Relaxed crystal structures

Be3N2 (P63/mmc), relaxed in HSE06:
{"group": "P6_3/mmc", "cell": {"a": 2.828, "c": 9.698}, "sites": [["Be", "2b", 0, 0, 0.25], ["Be", "4f", "1/3", "2/3", 0.0781], ["N", "2a", 0, 0, 0], ["N", "2c", "1/3", "2/3", 0.25]]}

Be4SiN4 (Pnnm), relaxed in HSE06:
{"group": "Pnnm", "cell": {"a": 4.935, "b": 18.971, "c": 2.852}, "sites": [["Si", "4g", -0.0068, 0.155, 0], ["Be", "4g", 0.0002, 0.3483, 0], ["Be", "4g", 0.3466, 0.2356, 0], ["Be", "4g", 0.3399, 0.0421, 0], ["Be", "4g", 0.3288, 0.4633, 0], ["N", "2a", 0, 0, 0], ["N", "2c", 0, 0.5, 0], ["N", "4g", 0.0063, 0.2466, 0], ["N", "4g", 0.3322, 0.1331, 0], ["N", "4g", 0.3294, 0.374, 0]]}

Be3N2 (Ia-3), relaxed in HSE06:
{"group": "Ia-3", "cell": {"a": 8.091}, "sites": [["Be", "48e", 0.1043, 0.136, 0.6302], ["N", "8a", 0, 0, 0], ["N", "24d", 0.2712, 0, 0.25]]}
